Relaxed surfaces of FeSe2 (P-3m1)

Miller indices refer to the conventional cell with roughly a = 3.5 Å, c = 5.5 Å. A slab's termination, or an adsorbate's site, needn't be the most stable one. Unless it was free, the lattice is the bulk crystal's, which may come from another functional.

A (0001) slab (4 Fe and 8 Se atoms), relaxed in r2SCAN+rVV10 with the first 4 atoms held:
12
Lattice="3.5185 0 0 0 6.1415 0 0 0 22.2447" pbc="T T F"
Se 0 1.943 9.768
Se 1.759 5.013 9.768
Se 1.759 0.906 12.477
Se 0 3.977 12.477
Se 1.759 1.024 7.01
Se 0 4.095 7.01
Fe 1.759 3.003 8.387
Fe 0 6.074 8.387
Fe 1.759 2.917 13.857
Fe 0 5.988 13.857
Se 0 1.825 15.235
Se 1.759 4.895 15.235
